Relaxed structures from a DFT study of these cases:
- a regular Si-Si bond with added F near the interface of Si4O5N2 on Si(001)
- a regular Si-Si bond near the interface of Si4O5N2 on Si(001)

They can include metastable forms and reference structures, such as a clean host or a free molecule. Learned potentials proposed many of the starting structures, and made any amorphous part.

A periodic cell (FH6N22O54Si154, charge +1), relaxed in r2SCAN:
237
Lattice="11.5491 0 0 0 11.5491 0 -0.5436 -0.5228 28.8671" pbc="T T T"
O 10.926 7.291 0.156
O 0.42 11.346 0.283
O 3.325 11.325 0.319
Si 9.312 3.843 0.548
Si 10.326 11.413 0.48
Si 2.205 3.561 0.648
O 5.165 6.025 0.584
Si 4.588 7.536 0.646
Si 4.967 11.254 0.613
Si 5.203 3.281 0.813
Si 9.483 7.448 0.992
Si 2.287 7.587 1
Si 1.865 11.35 1.106
Si 9.591 1.787 1.783
O 5.562 8.068 1.843
Si 9.576 9.581 1.943
Si 5.489 5.232 2.022
Si 1.808 5.528 2.011
Si 5.505 1.456 2.124
Si 1.856 1.824 2.219
Si 9.401 5.512 2.21
Si 5.554 9.664 2.272
Si 1.837 9.421 2.364
Si 7.619 1.714 3.222
Si 11.373 1.858 3.394
Si 7.412 5.598 3.395
Si 11.421 5.558 3.414
Si 7.642 9.654 3.366
Si 3.667 5.559 3.49
Si 11.358 9.457 3.498
Si 3.713 1.72 3.617
Si 3.707 9.57 3.724
Si 7.539 3.631 4.691
Si 7.533 7.61 4.672
Si 7.615 -0.059 4.787
Si 11.403 3.701 4.843
Si 11.374 7.499 4.793
Si 11.382 11.449 4.767
Si 3.718 3.684 4.899
Si 3.721 7.514 4.852
Si 3.656 11.446 5.042
Si 9.441 3.694 6.142
Si 9.431 7.533 6.121
Si 5.676 7.555 6.142
Si 1.679 -0.11 6.246
Si 5.69 -0.103 6.181
Si 9.499 -0.103 6.176
Si 5.689 3.632 6.157
Si 1.766 3.682 6.228
Si 1.756 7.534 6.161
Si 5.748 5.59 7.454
Si 9.461 5.625 7.518
Si 1.717 9.467 7.517
Si 5.685 9.497 7.491
Si 9.473 9.481 7.492
Si 1.729 1.783 7.609
Si 5.635 1.764 7.585
Si 9.463 1.793 7.558
Si 1.775 5.64 7.56
Si 3.805 5.567 8.785
Si 3.7 9.57 8.781
Si 3.68 1.762 8.919
Si 7.545 1.759 8.932
Si -0.165 5.622 8.927
Si 7.577 5.613 8.925
Si 7.572 9.499 8.897
Si 11.374 9.501 8.909
Si 11.366 1.784 8.952
Si 4.115 7.6 9.922
Si 7.596 7.574 10.244
Si 3.665 -0.162 10.291
Si 7.528 -0.155 10.314
Si -0.186 -0.15 10.315
Si -0.186 3.694 10.297
Si 3.695 3.697 10.26
Si 7.524 3.679 10.268
Si 11.289 7.589 10.261
F 2.763 7.378 11.021
Si 9.425 3.643 11.623
Si 1.755 3.677 11.632
Si 5.601 3.687 11.626
Si 5.708 7.672 11.606
Si 1.748 -0.168 11.684
Si 5.569 -0.147 11.66
Si 9.446 -0.148 11.691
Si 9.435 7.603 11.668
Si 1.306 7.546 11.98
Si 5.488 5.7 12.831
Si 9.427 5.6 12.866
Si 5.552 1.766 13.023
Si 1.737 1.764 13.062
Si 9.425 1.765 13.068
Si 1.628 5.512 13.094
Si 5.595 9.54 13.106
Si 9.409 9.509 13.093
Si 1.729 9.526 13.169
Si 7.454 5.781 14.056
Si 11.218 5.394 14.348
Si 3.648 5.693 14.315
Si 7.461 1.729 14.396
Si 3.66 1.815 14.442
Si -0.203 1.714 14.452
Si -0.23 9.442 14.468
Si 3.692 9.45 14.543
Si 7.519 9.634 14.537
Si 7.294 3.863 15.302
Si -0.169 7.363 15.559
Si 7.493 7.553 15.606
Si 3.583 3.814 15.749
Si 3.715 -0.099 15.825
Si -0.221 -0.21 15.85
Si 11.236 3.578 15.903
Si 3.704 7.473 15.898
Si 7.593 -0.007 16.078
Si 9.024 3.855 16.78
Si 5.59 4.447 16.819
Si 9.445 7.085 16.803
Si 1.649 6.879 16.949
Si 1.729 0.17 17.044
H 1.722 1.67 17.042
Si 5.754 6.799 16.973
Si 1.675 4.367 17.086
Si 5.553 -0.043 17.333
N 9.251 5.427 17.43
Si 9.646 -0.029 17.511
O 8.254 2.752 17.792
O 1.339 7.851 18.239
O 5.334 10.105 18.219
N 5.618 1.339 18.448
O 5.999 3.951 18.363
N 9.743 7.632 18.434
O 6.261 6.972 18.525
O 9.447 10.231 18.476
O 10.203 1.127 18.561
Si 6.86 2.597 18.633
O 1.979 3.701 18.559
Si 9.676 6.002 18.967
Si 1.821 -0.059 19.382
Si 9.36 8.935 19.445
O 11.115 5.438 19.459
N 3.536 -0.112 19.631
O 3.39 8.659 19.569
Si 4.403 9.931 19.569
Si 1.781 8.372 19.702
Si 4.514 1.31 19.818
Si 7.114 7.055 19.91
N 1.022 1.484 19.96
Si 1.906 3.033 20.044
N 7.772 8.66 20.031
Si 10.844 1.325 20.061
O 7.369 2.324 20.133
N 8.46 5.913 20.139
N 1.158 9.987 20.064
N 3.465 2.52 20.587
O 1.334 7.095 20.683
O 7.534 -0.301 20.811
Si 0.424 5.694 20.823
O 10.348 9.024 20.78
O 5.389 9.698 20.827
O 10.583 -0.007 20.931
O 10.122 2.508 20.906
O 1.304 4.289 20.977
H 6.116 6.823 20.953
Si 6.994 9.745 21.086
Si -0.124 10.192 21.2
Si 7.025 1.181 21.258
N 5.344 1.147 21.367
Si 8.995 5.641 21.747
N 10.732 5.862 22.032
H 2.87 0.533 22.107
Si 3.858 1.615 22.096
O 8.597 4.155 22.244
Si 9.233 2.674 22.28
O 7.982 1.646 22.473
O 8.091 6.705 22.563
O 7.306 9.281 22.619
O 0.536 10.368 22.678
Si 7.225 7.824 23.33
O 5.639 7.43 23.37
O 10.171 2.455 23.564
O 3.936 2.057 23.662
H 1.233 4.707 23.741
Si 10.958 6.164 23.718
O 10.804 7.75 24.063
Si 1.012 10.892 24.168
H 7.072 4.386 24.334
N 0.863 5.465 24.301
O 3.228 8.102 24.337
O 2.522 -0.072 24.378
O 9.645 5.539 24.46
O 0.062 0.563 24.619
Si 4.706 7.519 24.689
Si 3.582 1.04 24.926
Si 10.496 1.677 24.939
N 7.838 7.754 24.927
N 0.88 9.489 25.131
N 7.108 4.958 25.167
Si 8.383 6.089 25.32
Si 10.907 8.759 25.336
O 4.924 0.279 25.418
O 4.597 6.036 25.378
O 9.793 9.923 25.414
Si 2.199 8.508 25.546
O 9.219 0.935 25.604
N 5.382 8.627 25.821
O 11.029 2.792 25.966
Si 1.354 5.553 25.955
Si 7.063 8.838 26.039
N 7.281 10.56 26.019
O 3.032 1.945 26.149
Si 5.732 5.152 26.164
O 1.813 7.08 26.212
Si 8.909 11.023 26.23
O 2.478 4.469 26.387
Si 5.944 -0.072 26.647
O 10.879 7.92 26.713
O 2.961 9.382 26.662
N 5.1 3.677 26.789
N 8.871 6.158 26.944
Si 3.406 3.291 27.009
N 0.011 5.261 27.002
Si 4.459 9.111 27.169
O 6.506 1.306 27.296
Si -0.385 3.622 27.336
O 6.295 6.04 27.416
Si 10.463 6.514 27.416
O 7.456 8.389 27.558
O 9.242 11.007 27.822
Si 6.085 2.758 27.917
Si 7.628 6.801 27.945
N 5.112 10.548 27.875
O 0.72 2.837 28.206
O 4.392 7.903 28.226
O 9.884 3.595 28.289
O 7.429 3.457 28.486
H 1.22 7.311 28.514
N 3.196 2.993 28.727

A periodic cell (FH6N22O54Si154, net moment 1 μB), relaxed in r2SCAN:
237
Lattice="11.5491 0 0 0 11.5491 0 -0.5436 -0.5228 28.8671" pbc="T T T"
O 10.908 7.288 0.165
O 0.395 11.34 0.294
O 3.304 11.314 0.319
Si 10.299 11.407 0.488
Si 9.289 3.839 0.557
O 5.152 6.017 0.589
Si 4.947 11.245 0.623
Si 2.199 3.55 0.653
Si 4.571 7.526 0.65
Si 5.202 3.278 0.821
Si 9.461 7.438 1.003
Si 2.27 7.577 1.012
Si 1.845 11.342 1.114
Si 9.542 1.78 1.78
O 5.551 8.064 1.837
Si 5.47 5.228 2.036
Si 1.788 5.516 2.019
Si 9.545 9.57 1.953
Si 5.485 1.449 2.125
Si 1.833 1.818 2.225
Si 9.368 5.504 2.223
Si 5.53 9.655 2.285
Si 1.814 9.414 2.373
Si 7.582 1.709 3.25
Si 11.326 1.857 3.371
Si 11.392 5.545 3.418
Si 7.385 5.594 3.418
Si 7.613 9.642 3.387
Si 3.645 5.548 3.502
Si 11.33 9.445 3.503
Si 3.697 1.716 3.62
Si 3.683 9.557 3.736
Si 7.492 3.632 4.725
Si 7.494 7.599 4.703
Si 11.326 11.458 4.742
Si 7.57 -0.073 4.811
Si 11.361 3.679 4.836
Si 11.344 7.485 4.801
Si 3.695 3.672 4.909
Si 3.688 7.502 4.867
Si 3.63 11.443 5.043
Si 9.401 7.52 6.137
Si 1.623 -0.079 6.192
Si 1.726 3.66 6.203
Si 5.646 3.653 6.208
Si 9.408 3.686 6.156
Si 1.721 7.524 6.173
Si 5.633 7.542 6.177
Si 5.648 11.413 6.218
Si 9.462 11.433 6.186
Si 1.632 9.513 7.446
Si 1.732 5.604 7.549
Si 5.667 5.608 7.54
Si 9.423 5.614 7.54
Si 5.596 9.465 7.548
Si 9.421 9.469 7.512
Si 1.718 1.775 7.602
Si 5.623 1.752 7.595
Si 9.453 1.781 7.568
Si 3.559 9.549 8.745
Si 3.677 1.723 8.923
Si 7.536 1.746 8.945
Si 3.698 5.548 8.854
Si 11.363 5.624 8.925
Si 7.516 9.482 8.924
Si 11.343 9.485 8.896
Si 11.365 1.771 8.956
Si 7.542 5.614 8.957
Si 3.07 7.546 9.833
Si -0.169 -0.168 10.312
Si 7.536 -0.168 10.333
Si 3.682 3.648 10.26
Si -0.173 3.688 10.292
Si 7.532 3.668 10.281
Si -0.173 7.585 10.265
Si 7.618 7.566 10.287
Si 3.665 11.342 10.28
F 4.615 8.204 10.963
Si 1.771 3.646 11.638
Si 9.446 3.642 11.626
Si 5.603 3.67 11.622
Si 9.507 7.616 11.65
Si 1.775 -0.184 11.688
Si 5.583 -0.187 11.677
Si 9.472 -0.156 11.695
Si 1.681 7.542 11.692
Si 5.929 7.691 11.882
Si 9.493 5.615 12.85
Si 5.523 5.66 12.874
Si 5.572 1.748 13.024
Si 1.752 5.569 12.976
Si 1.758 1.744 13.064
Si 9.458 1.761 13.067
Si 1.849 9.456 13.09
Si 9.494 9.504 13.102
Si 5.753 9.596 13.267
Si 7.533 5.788 14.058
Si -0.21 5.427 14.27
Si 3.685 5.679 14.332
Si 7.495 1.733 14.393
Si 3.684 1.811 14.446
Si -0.101 9.423 14.417
Si -0.168 1.704 14.453
Si 3.757 9.459 14.553
Si 7.667 9.677 14.627
Si 7.346 3.867 15.302
Si -0.105 7.362 15.537
Si 7.554 7.559 15.618
Si -0.165 -0.237 15.829
Si 3.754 -0.095 15.838
Si 3.622 3.806 15.762
Si -0.252 3.605 15.854
Si 3.748 7.477 15.898
Si 7.665 0.033 16.118
Si 9.084 3.859 16.768
Si 5.636 4.45 16.813
Si 9.51 7.082 16.791
Si 1.696 6.878 16.948
Si 1.764 0.18 17.048
Si 5.796 6.803 16.964
H 1.75 1.679 17.061
Si 1.715 4.369 17.086
Si 5.6 -0.031 17.337
N 9.31 5.428 17.427
Si 9.707 -0.025 17.506
O 8.314 2.769 17.804
O 1.378 7.846 18.246
O 5.378 10.117 18.229
O 6.051 3.962 18.363
N 9.79 7.635 18.43
N 5.662 1.353 18.456
O 6.29 6.976 18.524
O 9.495 10.242 18.483
O 10.267 1.133 18.556
Si 6.912 2.608 18.631
O 1.997 3.71 18.571
Si 9.716 6.007 18.963
Si 1.858 -0.052 19.384
Si 9.4 8.938 19.436
O 11.149 5.441 19.472
N 3.574 -0.102 19.637
O 3.425 8.669 19.575
Si 4.44 9.94 19.57
Si 1.816 8.376 19.705
Si 4.553 1.322 19.819
Si 7.149 7.061 19.9
N 1.063 1.489 19.979
N 7.811 8.665 20.024
Si 10.886 1.329 20.062
O 7.414 2.326 20.135
Si 1.939 3.04 20.053
N 8.495 5.921 20.134
N 1.195 9.992 20.073
N 3.5 2.528 20.594
O 1.366 7.103 20.696
O 7.569 -0.301 20.817
Si 0.456 5.701 20.833
O 10.381 9.026 20.781
O 5.424 9.701 20.83
O 10.614 -0.002 20.929
O 10.16 2.51 20.91
H 6.155 6.834 20.949
O 1.338 4.296 20.993
Si 7.029 9.744 21.082
Si -0.095 10.195 21.198
Si 7.061 1.184 21.256
N 5.381 1.156 21.371
Si 9.019 5.644 21.742
N 10.754 5.866 22.038
H 2.912 0.524 22.106
Si 3.891 1.614 22.097
O 8.625 4.155 22.237
Si 9.264 2.676 22.276
O 8.015 1.647 22.475
O 8.104 6.696 22.565
O 7.331 9.273 22.616
O 0.546 10.374 22.686
Si 7.235 7.817 23.327
O 5.645 7.434 23.368
O 10.194 2.456 23.569
O 3.953 2.054 23.666
Si 10.964 6.16 23.727
H 1.244 4.708 23.751
O 10.808 7.745 24.074
Si 1.012 10.893 24.177
H 7.078 4.377 24.332
N 0.865 5.459 24.314
O 3.227 8.093 24.337
O 2.521 -0.067 24.378
O 9.649 5.534 24.464
O 0.063 0.561 24.642
Si 4.708 7.513 24.686
Si 3.584 1.04 24.929
Si 10.491 1.674 24.948
N 7.838 7.746 24.928
N 0.879 9.487 25.137
N 7.109 4.95 25.164
Si 8.384 6.082 25.322
Si 10.906 8.756 25.346
O 4.918 0.27 25.427
O 4.599 6.024 25.364
O 9.789 9.918 25.416
Si 2.199 8.504 25.546
O 9.206 0.925 25.592
N 5.378 8.616 25.824
O 10.996 2.792 25.986
Si 1.351 5.55 25.969
Si 7.059 8.829 26.04
N 7.273 10.55 26.021
O 3.026 1.947 26.145
Si 5.73 5.142 26.16
O 1.81 7.079 26.218
Si 8.901 11.016 26.23
O 2.478 4.471 26.397
Si 5.936 -0.084 26.658
O 10.874 7.917 26.723
O 2.962 9.381 26.656
N 5.095 3.669 26.786
N 8.867 6.151 26.947
Si 3.402 3.287 27.017
N 0.006 5.26 27.012
Si 4.455 9.098 27.175
O 6.495 1.296 27.302
Si -0.392 3.621 27.355
O 6.288 6.034 27.408
Si 10.456 6.511 27.428
O 7.452 8.379 27.558
O 9.233 11.004 27.82
Si 6.081 2.753 27.919
Si 7.621 6.79 27.948
N 5.104 10.534 27.883
O 0.73 2.83 28.195
O 4.372 7.883 28.22
O 9.899 3.604 28.335
O 7.436 3.458 28.449
H 1.206 7.3 28.525
N 3.195 2.986 28.731

A periodic cell (FH6N22O54Si154, net moment 1 μB), relaxed in r2SCAN:
237
Lattice="11.5491 0 0 0 11.5491 0 -0.5436 -0.5228 28.8671" pbc="T T T"
O 10.929 7.293 0.157
O 0.42 11.338 0.279
O 3.324 11.317 0.316
Si 10.327 11.41 0.485
Si 9.314 3.841 0.554
O 5.166 6.023 0.585
Si 4.587 7.533 0.648
Si 4.966 11.252 0.619
Si 2.206 3.559 0.651
Si 5.205 3.281 0.819
Si 9.486 7.447 1
Si 2.288 7.585 1.008
Si 1.865 11.345 1.107
Si 9.591 1.784 1.782
O 5.57 8.07 1.833
Si 5.489 5.233 2.028
Si 1.807 5.524 2.017
Si 9.575 9.579 1.951
Si 5.504 1.455 2.124
Si 1.852 1.821 2.218
Si 9.398 5.511 2.216
Si 5.555 9.662 2.279
Si 1.837 9.421 2.371
Si 7.618 1.714 3.221
Si 11.369 1.853 3.395
Si 7.411 5.599 3.403
Si 11.419 5.555 3.421
Si 7.64 9.652 3.376
Si 3.666 5.555 3.496
Si 11.358 9.453 3.507
Si 3.709 1.717 3.616
Si 3.708 9.565 3.73
Si 7.535 3.626 4.692
Si 7.527 7.608 4.685
Si 7.615 -0.053 4.789
Si 11.4 3.693 4.844
Si 11.373 7.496 4.804
Si 11.383 11.447 4.773
Si 3.717 3.677 4.9
Si 3.72 7.51 4.86
Si 3.659 11.446 5.043
Si 9.436 3.692 6.144
Si 9.428 7.531 6.132
Si 5.694 -0.105 6.182
Si 9.496 -0.104 6.18
Si 5.689 3.63 6.159
Si 1.763 3.676 6.227
Si 1.756 7.529 6.174
Si 5.671 7.552 6.159
Si 1.683 11.434 6.249
Si 5.734 5.584 7.467
Si 9.453 5.619 7.525
Si 1.721 9.469 7.525
Si 5.672 9.499 7.5
Si 9.468 9.483 7.501
Si 1.738 1.779 7.613
Si 5.641 1.762 7.586
Si 9.469 1.792 7.563
Si 1.774 5.625 7.565
Si 3.791 5.561 8.792
Si 3.697 9.56 8.793
Si 3.69 1.756 8.926
Si 7.55 1.757 8.937
Si 7.566 5.62 8.932
Si 11.379 5.625 8.921
Si 7.562 9.492 8.902
Si 11.372 9.494 8.904
Si 11.375 1.78 8.957
Si 4.147 7.592 9.909
Si -0.171 -0.157 10.317
Si 3.672 -0.171 10.29
Si 7.536 -0.159 10.316
Si -0.174 3.696 10.296
Si 3.696 3.694 10.255
Si 7.532 3.679 10.27
Si 7.59 7.574 10.258
Si 11.315 7.588 10.252
F 2.783 7.346 11.037
Si 9.438 3.644 11.623
Si 1.767 3.675 11.637
Si 5.606 3.69 11.625
Si 5.706 7.674 11.617
Si 1.765 -0.175 11.692
Si 5.578 -0.154 11.663
Si 9.459 -0.151 11.69
Si 9.463 7.606 11.653
Si 1.309 7.542 11.986
Si 5.512 5.703 12.839
Si 9.457 5.608 12.86
Si 5.564 1.765 13.02
Si 1.747 1.761 13.058
Si 9.441 1.764 13.066
Si 1.653 5.511 13.09
Si 5.618 9.533 13.115
Si 9.441 9.501 13.089
Si 1.761 9.518 13.164
Si 7.483 5.773 14.053
Si 11.247 5.388 14.345
Si 3.668 5.684 14.315
Si 7.476 1.727 14.394
Si 3.673 1.815 14.44
Si -0.188 1.711 14.453
Si -0.196 9.441 14.461
Si 3.713 9.458 14.541
Si 7.546 9.632 14.532
Si 7.322 3.859 15.304
Si -0.145 7.36 15.55
Si 7.516 7.55 15.6
Si 3.735 -0.097 15.826
Si 3.605 3.811 15.752
Si -0.205 -0.213 15.85
Si -0.292 3.574 15.905
Si 3.723 7.473 15.891
Si 7.614 -0.01 16.077
Si 9.048 3.85 16.783
Si 5.612 4.444 16.817
Si 9.469 7.083 16.795
Si 1.67 6.877 16.943
Si 1.746 0.176 17.041
Si 5.772 6.797 16.963
H 1.743 1.675 17.055
Si 1.696 4.367 17.083
Si 5.572 -0.041 17.332
N 9.27 5.427 17.43
Si 9.663 -0.027 17.507
O 8.278 2.756 17.809
O 1.358 7.845 18.242
O 5.351 10.109 18.227
O 6.018 3.954 18.368
N 9.76 7.633 18.433
N 5.639 1.34 18.456
O 6.275 6.975 18.521
O 9.465 10.236 18.481
O 10.218 1.126 18.566
Si 6.879 2.601 18.637
O 1.994 3.71 18.566
Si 9.691 6.004 18.963
Si 1.836 -0.056 19.376
Si 9.377 8.936 19.44
O 11.127 5.438 19.465
N 3.55 -0.11 19.639
O 3.405 8.662 19.578
Si 4.418 9.934 19.571
Si 1.795 8.373 19.701
Si 4.53 1.312 19.819
Si 7.128 7.058 19.901
N 1.037 1.487 19.965
Si 1.92 3.036 20.045
N 7.789 8.662 20.03
Si 10.859 1.326 20.061
O 7.381 2.329 20.142
N 8.474 5.916 20.138
N 1.172 9.989 20.064
N 3.479 2.522 20.591
O 1.347 7.098 20.69
O 7.548 -0.3 20.818
Si 0.437 5.697 20.825
O 10.361 9.026 20.781
O 5.403 9.699 20.831
O 10.598 -0.003 20.937
O 10.136 2.509 20.91
H 6.134 6.827 20.95
O 1.318 4.292 20.984
Si 7.008 9.744 21.085
Si -0.11 10.193 21.197
Si 7.037 1.183 21.261
N 5.356 1.147 21.373
Si 9.006 5.642 21.743
N 10.742 5.863 22.034
H 2.881 0.532 22.11
Si 3.869 1.614 22.096
O 8.61 4.156 22.245
Si 9.244 2.675 22.279
O 7.993 1.647 22.478
O 8.1 6.7 22.567
O 7.317 9.278 22.619
O 0.546 10.368 22.68
Si 7.232 7.821 23.329
O 5.646 7.43 23.371
O 10.18 2.454 23.567
O 3.943 2.056 23.664
H 1.255 4.724 23.735
Si 10.964 6.163 23.72
O 10.807 7.75 24.064
Si 1.017 10.892 24.169
H 7.08 4.385 24.334
N 0.869 5.467 24.304
O 3.233 8.098 24.337
O 2.526 -0.07 24.381
O 9.653 5.538 24.465
O 0.067 0.562 24.625
Si 4.712 7.517 24.69
Si 3.587 1.041 24.928
Si 10.499 1.675 24.942
N 7.842 7.752 24.928
N 0.885 9.488 25.131
N 7.114 4.956 25.168
Si 8.389 6.089 25.322
Si 10.911 8.758 25.337
O 4.927 0.276 25.421
O 4.604 6.032 25.375
O 9.796 9.922 25.414
Si 2.204 8.507 25.546
O 9.22 0.93 25.602
N 5.385 8.624 25.822
O 11.024 2.792 25.971
Si 1.359 5.553 25.96
Si 7.066 8.836 26.04
N 7.283 10.557 26.02
O 3.036 1.947 26.149
Si 5.738 5.149 26.166
O 1.82 7.08 26.215
Si 8.911 11.019 26.233
O 2.485 4.47 26.386
Si 5.945 -0.076 26.652
O 10.884 7.918 26.713
O 2.967 9.386 26.656
N 5.104 3.675 26.79
N 8.876 6.158 26.946
Si 3.41 3.291 27.014
N 0.015 5.262 27.002
Si 4.462 9.107 27.172
O 6.506 1.303 27.298
Si -0.382 3.623 27.342
O 6.3 6.039 27.415
Si 10.467 6.514 27.421
O 7.46 8.386 27.558
O 9.244 11.002 27.822
Si 6.088 2.756 27.923
N 5.114 10.542 27.877
Si 7.633 6.799 27.951
O 0.731 2.836 28.199
O 4.384 7.893 28.219
O 9.894 3.603 28.3
O 7.439 3.453 28.475
H 1.223 7.308 28.521
N 3.199 2.994 28.729

A periodic cell (FH6N22O54Si154, charge -1), relaxed in r2SCAN:
237
Lattice="11.5491 0 0 0 11.5491 0 -0.5436 -0.5228 28.8671" pbc="T T T"
O 10.906 7.285 0.164
O 0.395 11.33 0.29
O 3.304 11.302 0.315
Si 10.299 11.397 0.49
Si 9.287 3.83 0.56
O 5.153 6.011 0.59
Si 4.946 11.238 0.629
Si 2.2 3.545 0.659
Si 4.569 7.519 0.653
Si 5.203 3.273 0.827
Si 9.461 7.431 1.01
Si 2.27 7.569 1.022
Si 1.845 11.334 1.115
Si 9.536 1.767 1.773
O 5.559 8.062 1.827
Si 5.47 5.223 2.041
Si 1.788 5.506 2.028
Si 9.545 9.563 1.96
Si 5.484 1.442 2.124
Si 1.831 1.809 2.225
Si 9.368 5.494 2.227
Si 5.53 9.649 2.292
Si 1.813 9.409 2.38
Si 7.58 1.697 3.249
Si 11.317 1.844 3.363
Si 11.391 5.534 3.426
Si 7.385 5.586 3.424
Si 7.612 9.633 3.396
Si 3.647 5.539 3.51
Si 11.33 9.435 3.511
Si 3.697 1.708 3.621
Si 3.683 9.548 3.743
Si 7.49 3.618 4.724
Si 7.495 7.589 4.715
Si 11.324 11.453 4.742
Si 7.566 -0.081 4.818
Si 11.358 3.658 4.831
Si 11.352 7.474 4.81
Si 3.689 3.66 4.913
Si 3.683 7.492 4.876
Si 3.626 11.437 5.047
Si 9.406 7.511 6.146
Si 1.618 -0.089 6.195
Si 5.645 3.643 6.207
Si 1.716 3.655 6.197
Si 9.406 3.678 6.155
Si 1.723 7.516 6.193
Si 5.632 7.533 6.186
Si 5.643 11.4 6.228
Si 9.462 11.425 6.188
Si 5.671 5.592 7.542
Si 9.428 5.601 7.548
Si 1.657 9.508 7.462
Si 9.431 9.465 7.52
Si 5.62 1.744 7.598
Si 1.721 1.77 7.596
Si 9.455 1.775 7.571
Si 1.742 5.598 7.565
Si 5.592 9.454 7.564
Si 3.711 5.527 8.848
Si 3.574 9.501 8.785
Si 3.675 1.705 8.928
Si 7.536 1.745 8.948
Si 11.37 5.625 8.925
Si 7.522 9.478 8.922
Si 11.357 9.477 8.897
Si 11.371 1.766 8.957
Si 7.542 5.618 8.958
Si 2.702 7.479 9.585
Si -0.164 -0.174 10.311
Si 7.539 -0.17 10.336
Si 3.687 3.637 10.251
Si -0.175 3.687 10.286
Si 7.529 3.672 10.282
Si -0.144 7.581 10.268
Si 7.595 7.57 10.291
Si 3.677 11.322 10.281
F 4.597 8.332 11.037
Si 9.447 3.649 11.624
Si 1.774 3.653 11.633
Si 5.598 3.685 11.623
Si 9.501 7.627 11.632
Si 1.784 -0.188 11.688
Si 5.59 -0.177 11.688
Si 9.477 -0.155 11.695
Si 1.709 7.548 11.693
Si 5.878 7.745 11.851
Si 9.493 5.629 12.841
Si 5.521 5.694 12.853
Si 5.578 1.763 13.024
Si 1.756 5.579 12.973
Si 1.763 1.748 13.056
Si 9.46 1.766 13.065
Si 1.867 9.453 13.093
Si 9.498 9.502 13.1
Si 5.782 9.614 13.288
Si 7.528 5.797 14.043
Si -0.208 5.433 14.26
Si 3.692 5.683 14.324
Si -0.164 1.709 14.448
Si 7.499 1.743 14.396
Si 3.688 1.819 14.443
Si -0.089 9.427 14.408
Si 3.772 9.473 14.554
Si 7.688 9.691 14.642
Si 7.346 3.88 15.298
Si -0.1 7.367 15.53
Si 7.56 7.564 15.612
Si -0.165 -0.234 15.825
Si 3.759 -0.085 15.839
Si -0.251 3.612 15.847
Si 3.628 3.813 15.759
Si 3.754 7.484 15.891
Si 7.671 0.046 16.123
Si 9.087 3.867 16.762
Si 5.639 4.457 16.813
Si 9.516 7.088 16.784
Si 1.702 6.884 16.94
Si 1.765 0.189 17.042
Si 5.8 6.81 16.958
H 1.746 1.688 17.069
Si 1.718 4.375 17.078
Si 5.605 -0.019 17.334
N 9.316 5.435 17.427
Si 9.711 -0.015 17.505
O 8.319 2.783 17.811
O 1.384 7.847 18.246
O 5.385 10.13 18.235
O 6.054 3.972 18.369
N 9.792 7.643 18.429
N 5.666 1.362 18.462
O 6.292 6.984 18.524
O 9.502 10.254 18.491
O 10.271 1.14 18.562
Si 6.916 2.62 18.632
O 1.999 3.72 18.572
Si 9.72 6.015 18.958
Si 1.861 -0.044 19.376
Si 9.405 8.945 19.433
O 11.151 5.449 19.474
N 3.576 -0.094 19.642
O 3.428 8.678 19.579
Si 4.443 9.95 19.57
Si 1.819 8.382 19.7
Si 4.556 1.33 19.818
Si 7.152 7.069 19.895
N 1.067 1.497 19.983
Si 1.941 3.049 20.05
N 7.815 8.672 20.025
Si 10.891 1.336 20.063
O 7.417 2.333 20.138
N 8.499 5.928 20.132
N 1.198 9.998 20.07
N 3.502 2.536 20.597
O 1.369 7.111 20.699
O 7.571 -0.295 20.824
Si 0.459 5.708 20.832
O 10.383 9.032 20.782
O 5.425 9.708 20.833
O 10.62 0.006 20.936
O 10.165 2.515 20.916
H 6.162 6.841 20.948
O 1.342 4.304 20.996
Si 7.031 9.748 21.082
Si -0.091 10.2 21.195
Si 7.061 1.191 21.256
N 5.382 1.163 21.373
Si 9.022 5.649 21.738
N 10.756 5.868 22.039
H 2.912 0.529 22.107
Si 3.891 1.618 22.096
O 8.627 4.161 22.237
Si 9.264 2.68 22.278
O 8.015 1.653 22.477
O 8.106 6.697 22.566
O 7.331 9.274 22.617
O 0.55 10.372 22.686
Si 7.235 7.817 23.326
O 5.645 7.432 23.367
O 10.191 2.459 23.574
O 3.953 2.054 23.667
Si 10.964 6.157 23.727
H 1.24 4.702 23.751
O 10.811 7.743 24.074
Si 1.012 10.893 24.177
H 7.078 4.378 24.329
N 0.864 5.454 24.314
O 3.227 8.088 24.335
O 2.52 -0.066 24.378
O 9.649 5.534 24.464
O 0.06 0.56 24.639
Si 4.708 7.509 24.687
Si 3.584 1.04 24.93
N 7.837 7.745 24.928
Si 10.489 1.672 24.951
N 0.879 9.486 25.137
N 7.109 4.948 25.162
Si 8.383 6.081 25.323
Si 10.906 8.754 25.345
O 4.916 0.266 25.427
O 4.599 6.019 25.361
O 9.788 9.915 25.409
Si 2.199 8.501 25.545
O 9.204 0.92 25.591
N 5.377 8.611 25.824
O 10.994 2.788 25.99
Si 1.349 5.546 25.97
Si 7.057 8.824 26.042
N 7.271 10.546 26.019
O 3.025 1.947 26.145
Si 5.73 5.137 26.161
O 1.807 7.076 26.213
Si 8.899 11.01 26.23
O 2.479 4.468 26.396
Si 5.932 -0.09 26.661
O 10.872 7.915 26.722
O 2.963 9.379 26.651
N 5.095 3.665 26.785
N 8.867 6.149 26.946
Si 3.402 3.284 27.023
N 0.004 5.257 27.01
Si 4.453 9.091 27.179
O 6.491 1.292 27.3
Si -0.392 3.618 27.36
O 6.289 6.032 27.405
Si 10.455 6.509 27.43
O 7.451 8.374 27.558
O 9.237 10.99 27.816
Si 6.08 2.749 27.924
N 5.103 10.526 27.883
Si 7.621 6.785 27.954
O 0.735 2.83 28.193
O 4.363 7.87 28.213
O 9.899 3.601 28.337
O 7.44 3.453 28.438
H 1.209 7.288 28.531
N 3.195 2.982 28.732
